Relaxed point defects in YZrN2 (R-3m)

Each is one defect in a periodic cell, named by the atoms that it adds and removes. Nearby atoms may have rearranged, and its site needn't be the most stable one. Unless it was free, the lattice is the bulk crystal's, which may come from another functional.

One N vacancy (N31Y16Zr16), relaxed in r2SCAN:
63
Lattice="6.6514 -3.8402 -5.491 0 7.6804 -5.491 6.6514 3.8402 5.491" pbc="T T T"
Y 6.651 3.84 -10.948
N 6.651 1.912 -9.505
N 4.981 4.805 -9.505
N 8.322 4.805 -9.505
Zr 6.651 0.03 -8.229
Zr 3.351 5.745 -8.229
Zr 9.951 5.745 -8.229
Y 3.342 1.93 -5.5
Y 9.961 1.93 -5.5
Y 6.651 7.661 -5.5
Y 6.651 1.873 -5.446
Y 4.948 4.824 -5.446
Y 8.355 4.824 -5.446
N 3.316 0.006 -4.014
N 6.651 -0.001 -4.026
N 9.987 0.006 -4.014
N 1.663 2.869 -4.014
N 4.992 2.882 -4.007
N 8.311 2.882 -4.007
N 11.64 2.869 -4.014
N 3.325 5.761 -4.026
N 6.651 5.757 -4.007
N 9.978 5.761 -4.026
N 4.998 8.646 -4.014
N 8.305 8.646 -4.014
Zr 6.651 -1.84 -2.788
Zr 6.651 3.84 -2.758
Zr 1.732 6.68 -2.788
Zr 11.571 6.68 -2.788
Zr 1.665 0.961 -2.743
Zr 4.983 0.962 -2.744
Zr 8.32 0.962 -2.744
Zr 11.638 0.961 -2.743
Zr 3.325 3.834 -2.744
Zr 9.978 3.834 -2.744
Zr 4.993 6.724 -2.744
Zr 8.31 6.724 -2.744
Zr 6.651 9.598 -2.743
N 4.981 -0.958 -1.477
N 8.321 -0.958 -1.477
N 3.322 1.918 -1.475
N 6.651 1.923 -1.468
N 9.981 1.918 -1.475
N 1.661 4.793 -1.477
N 4.991 4.799 -1.468
N 8.311 4.799 -1.468
N 11.642 4.793 -1.477
N 3.331 7.685 -1.477
N 6.651 7.685 -1.475
N 9.971 7.685 -1.477
Y 3.326 0.006 -0.007
Y 9.977 0.006 -0.007
Y 1.668 2.877 -0.007
Y 4.985 2.878 0
Y 8.317 2.878 0
Y 11.634 2.877 -0.007
Y 6.651 5.764 0
Y 4.994 8.637 -0.007
Y 8.309 8.637 -0.007
N 6.651 3.84 1.477
N 4.997 2.885 4.007
N 8.306 2.885 4.007
N 6.651 5.751 4.007
